Relaxed point defects in Y3InO6 (R-3)

Each is one defect in a periodic cell, named by the atoms that it adds and removes. Nearby atoms may have rearranged, and its site needn't be the most stable one. Unless it was free, the lattice is the bulk crystal's, which may come from another functional.

One interstitial Cu atom (CuIn6O36Y18, charge +3, atomic moments summing to 1.9 μB), relaxed in HSE06:
61
Lattice="4.7601 -8.2447 0 -4.7601 -8.2447 0 0 0 -11.0646" pbc="T T T"
In 0 0 -11.014
O -1.197 -12.453 -10.357
O 1.867 -11.3 -10.355
O -0.661 -9.226 -10.356
Y 0.935 -7.653 -9.673
Y -2.335 -5.225 -9.669
Y 1.403 -3.609 -9.671
O 3.248 -7.993 -9.397
O -3.788 -7.059 -9.38
O 0.545 -1.434 -9.392
In 0.003 -10.994 -9.291
Y 3.119 -10.276 -8.85
Y -0.942 -14.046 -8.847
Y -2.17 -8.654 -8.849
O -0.956 -6.832 -8.794
O 1.638 -5.654 -8.783
O -0.679 -3.997 -8.785
O 0.775 -12.724 -8.187
O -1.885 -10.798 -8.186
O 1.113 -9.459 -8.185
Cu -4.756 -8.241 -7.952
In 0.002 -5.496 -7.371
O -0.612 -14.931 -6.786
O 3.724 -9.542 -6.794
O -3.103 -8.49 -6.788
Y 0.933 -13.187 -6.022
Y -2.367 -10.701 -6.023
Y 1.439 -9.089 -6.021
O 0.631 -7.023 -5.986
O -1.637 -5.28 -5.994
O 1.01 -4.192 -5.978
O -1.003 -12.359 -5.19
O 1.691 -11.18 -5.174
O -0.68 -9.441 -5.185
In -4.759 -8.245 -5.228
Y -1.432 -7.332 -5.043
Y 2.308 -5.82 -5.04
Y -0.87 -3.342 -5.036
O 2.834 -7.994 -4.442
O -3.578 -6.702 -4.439
O 0.747 -1.795 -4.443
In 0.003 -10.993 -3.77
O -1.14 -7.039 -2.912
O 1.91 -5.714 -2.91
O -0.764 -3.738 -2.908
O 0.618 -12.551 -2.384
O -1.656 -10.746 -2.391
O 1.043 -9.683 -2.378
Y 2.417 -7.909 -2.246
Y -3.295 -6.385 -2.243
Y 0.883 -2.196 -2.246
In 0.002 -5.497 -1.816
Y -1.465 -12.817 -1.454
Y 2.316 -11.351 -1.451
Y -0.846 -8.812 -1.452
O -0.618 -14.927 -1.261
O 3.72 -9.561 -1.268
O -3.093 -8.49 -1.251
O 0.813 -7.261 -0.761
O -1.932 -5.316 -0.758
O 1.125 -3.913 -0.759

One interstitial Cu atom (CuIn6O36Y18, charge +2, atomic moments summing to 1 μB), relaxed in HSE06:
61
Lattice="4.7601 -8.2447 0 -4.7601 -8.2447 0 0 0 -11.0646" pbc="T T T"
In 4.755 -8.238 -11.036
O -1.188 -12.539 -10.319
O 1.815 -11.264 -10.333
O -0.816 -9.263 -10.25
Y 1.45 -3.75 -9.816
O 3.06 -8.02 -9.714
Y 0.833 -7.674 -9.698
Y -2.388 -5.18 -9.685
O -3.761 -6.964 -9.639
O 0.569 -1.588 -9.439
In -0.075 -11.023 -9.239
Y 3.085 -10.103 -8.939
Y -0.91 -14.309 -8.769
O -1.047 -6.788 -8.783
O 1.62 -5.731 -8.8
O -0.654 -3.931 -8.799
Y -2.401 -8.543 -8.742
O 0.701 -12.74 -8.158
O 1.073 -9.462 -8.139
O -2.148 -10.809 -8.034
Cu 0.642 -2.47 -7.577
In -0.026 -5.495 -7.413
O 3.782 -9.858 -6.756
O -0.738 -14.734 -6.604
O -2.776 -8.464 -6.55
O 0.965 -3.92 -6.22
Y 0.902 -13.172 -5.986
Y 1.487 -9.092 -5.99
O 0.68 -6.952 -6.002
O -1.616 -5.229 -5.988
Y -2.194 -10.572 -5.737
In -4.696 -8.215 -5.506
O 1.68 -11.177 -5.116
Y -1.418 -7.289 -5.062
Y 2.404 -5.858 -5.101
O -0.99 -12.308 -5.034
O -0.499 -9.368 -5.013
Y -0.899 -3.286 -5.042
O 2.894 -8.046 -4.497
O -3.574 -6.674 -4.456
O 0.775 -1.743 -4.43
In 0.102 -10.99 -3.658
O 1.92 -5.765 -2.962
O -1.157 -7.067 -2.899
O -0.745 -3.747 -2.922
O -1.639 -10.761 -2.383
O 0.656 -12.562 -2.313
O 1.065 -9.701 -2.262
Y 2.434 -7.933 -2.277
Y -3.287 -6.411 -2.267
Y 0.889 -2.192 -2.272
In 0.002 -5.533 -1.874
Y -1.435 -12.874 -1.476
O -0.619 -14.964 -1.389
Y 2.365 -11.366 -1.405
Y -0.879 -8.829 -1.401
O 3.757 -9.596 -1.298
O -3.103 -8.511 -1.301
O 1.168 -3.983 -0.854
O 0.755 -7.286 -0.785
O -1.893 -5.292 -0.761

One interstitial Cu atom (CuIn6O36Y18, charge +1), loosely relaxed in HSE06:
61
Lattice="4.7601 -8.2447 0 -4.7601 -8.2447 0 0 0 -11.0646" pbc="T T T"
In 4.748 -8.24 -11.061
O -1.183 -12.544 -10.299
O 1.832 -11.247 -10.301
O -0.819 -9.248 -10.262
O 3.048 -7.997 -9.723
Y 0.814 -7.678 -9.682
Y -2.403 -5.185 -9.654
Y 1.458 -3.676 -9.745
O 0.576 -1.566 -9.658
O -3.785 -6.947 -9.642
In -0.071 -11.007 -9.201
Y 3.142 -10.063 -8.927
Y -0.924 -14.303 -8.764
O -1.076 -6.809 -8.764
O 1.599 -5.726 -8.774
O -0.657 -3.932 -8.756
Y -2.464 -8.595 -8.748
O 0.711 -12.754 -8.135
O -2.018 -10.792 -8.083
O 1.095 -9.446 -8.144
In -0.031 -5.56 -7.378
Cu 0.348 -2.743 -7.37
O 3.659 -9.791 -6.687
O -0.765 -14.735 -6.595
O -2.816 -8.475 -6.552
Y 0.881 -13.199 -5.971
Y 1.472 -9.125 -5.974
O 0.642 -7.029 -5.981
O -1.634 -5.261 -5.972
O 1.024 -4.138 -6.035
Y -2.246 -10.627 -5.842
In -4.738 -8.24 -5.505
O 1.662 -11.214 -5.069
Y -1.446 -7.342 -5.055
Y 2.361 -5.849 -5.085
O -0.998 -12.324 -5.032
O -0.56 -9.424 -5.024
Y -0.92 -3.334 -4.986
O 2.862 -8.05 -4.466
O -3.6 -6.7 -4.447
O 0.745 -1.783 -4.435
In 0.042 -11.002 -3.653
O -1.166 -7.055 -2.895
O 1.897 -5.756 -2.931
O -0.774 -3.758 -2.878
O 0.631 -12.555 -2.291
O -1.659 -10.773 -2.329
O 1.026 -9.701 -2.263
Y 2.407 -7.933 -2.274
Y -3.304 -6.4 -2.269
Y 0.874 -2.203 -2.259
In -0.011 -5.529 -1.832
O -0.635 -14.963 -1.394
Y -1.462 -12.876 -1.433
Y 2.331 -11.353 -1.384
O 3.723 -9.583 -1.35
Y -0.899 -8.824 -1.389
O -3.121 -8.493 -1.359
O 0.735 -7.288 -0.771
O 1.151 -3.983 -0.806
O -1.918 -5.289 -0.741

One interstitial Cu atom (CuIn6O36Y18, atomic moments summing to 0.7 μB), loosely relaxed in HSE06:
61
Lattice="4.7601 -8.2447 0 -4.7601 -8.2447 0 0 0 -11.0646" pbc="T T T"
In 0.005 -0.024 -11.047
O -1.154 -12.599 -10.281
O 1.874 -11.294 -10.334
O -0.727 -9.277 -10.335
O 3.11 -8.051 -9.677
Y 0.896 -7.714 -9.672
O -3.732 -6.978 -9.658
Y -2.357 -5.215 -9.673
Y 1.469 -3.678 -9.652
O 0.622 -1.575 -9.652
In -0.014 -11.057 -9.247
Y 3.224 -10.192 -8.9
Y -2.33 -8.626 -8.878
O -1.003 -6.834 -8.836
O 1.67 -5.763 -8.751
O -0.632 -4.003 -8.831
Y -0.875 -14.351 -8.707
O 0.76 -12.803 -8.154
O -1.895 -10.807 -8.166
O 1.115 -9.496 -8.203
In -0.007 -5.515 -7.422
Cu 0.29 -0.734 -6.931
O 3.503 -9.934 -6.711
O -2.716 -8.456 -6.687
O -0.764 -14.746 -6.497
O 0.603 -7.063 -6.066
O -1.629 -5.263 -6.052
Y 0.883 -13.195 -5.977
Y -2.289 -10.698 -5.976
Y 1.428 -9.176 -6.018
O 1.034 -4.208 -6.033
O -1.023 -12.321 -5.06
O 1.658 -11.243 -5.051
O -0.615 -9.468 -5.057
Y -1.415 -7.351 -5.102
Y 2.299 -5.841 -5.109
Y -0.871 -3.348 -5.103
In -0.066 -16.342 -4.617
O 2.553 -8.054 -4.418
O -3.421 -6.499 -4.399
O 0.842 -1.912 -4.443
In 0.016 -11.021 -3.673
O -1.104 -7.075 -2.91
O 1.93 -5.726 -2.905
O -0.753 -3.764 -2.921
O 0.632 -12.561 -2.267
O -1.637 -10.792 -2.291
O 1.034 -9.722 -2.261
Y 2.387 -7.926 -2.219
Y -3.249 -6.388 -2.207
Y 0.899 -2.242 -2.244
In 0.022 -5.518 -1.845
O -0.611 -14.968 -1.356
Y -1.444 -12.883 -1.391
Y 2.355 -11.361 -1.423
Y -0.866 -8.833 -1.421
O 3.737 -9.596 -1.344
O -3.086 -8.508 -1.335
O 0.771 -7.281 -0.762
O -1.883 -5.302 -0.766
O 1.16 -3.98 -0.757

One interstitial Cu atom (CuIn6O36Y18, charge -1), relaxed in HSE06:
61
Lattice="4.7601 -8.2447 0 -4.7601 -8.2447 0 0 0 -11.0646" pbc="T T T"
In -0.014 -0.047 -10.992
O 1.754 -11.33 -10.401
O -1.181 -12.621 -10.253
O -0.772 -9.252 -10.312
O 3.068 -8.065 -9.66
Y 0.872 -7.683 -9.668
O -3.747 -6.973 -9.653
Y -2.39 -5.227 -9.702
Y 1.425 -3.671 -9.602
O 0.533 -1.562 -9.486
In -0.092 -11.047 -9.228
Y 3.012 -10.271 -8.937
O -1 -6.77 -8.858
O -0.678 -4.024 -8.884
Y -0.887 -14.334 -8.699
Y -2.29 -8.567 -8.746
O 1.644 -5.75 -8.747
O 1.006 -9.455 -8.189
O 0.798 -12.751 -8.143
O -1.941 -10.833 -8.145
Cu 0.188 -1.083 -7.55
In -0.02 -5.489 -7.393
O 3.246 -10.28 -6.801
O -2.078 -8.448 -6.65
O -0.839 -14.426 -6.542
Y 1.462 -9.184 -5.965
O 0.704 -7.016 -6.016
O -1.611 -5.242 -5.988
O 1.047 -4.146 -6.043
Y 0.91 -13.109 -5.943
Y -2.266 -10.556 -5.915
In 0.048 -16.345 -5.5
Y 2.332 -5.76 -5.085
Y -0.833 -3.293 -5.097
O -1.021 -12.226 -5.009
Y -1.315 -7.303 -5.045
O 1.68 -11.254 -4.892
O -0.495 -9.423 -4.853
O 2.857 -8.04 -4.456
O -3.54 -6.653 -4.443
O 0.852 -1.835 -4.371
In 0.009 -11.022 -3.587
O 1.923 -5.748 -2.879
O -0.724 -3.779 -2.891
O -1.143 -7.07 -2.828
Y 2.429 -7.95 -2.277
Y -3.292 -6.441 -2.25
O 0.608 -12.61 -2.243
O -1.635 -10.813 -2.192
O 1.054 -9.716 -2.204
Y 0.902 -2.245 -2.24
In 0.015 -5.527 -1.805
Y 2.354 -11.394 -1.453
O -0.624 -15.014 -1.361
Y -0.871 -8.832 -1.386
Y -1.465 -12.913 -1.348
O 3.746 -9.618 -1.314
O -3.117 -8.522 -1.309
O 0.789 -7.287 -0.762
O -1.916 -5.318 -0.78
O 1.146 -3.99 -0.711
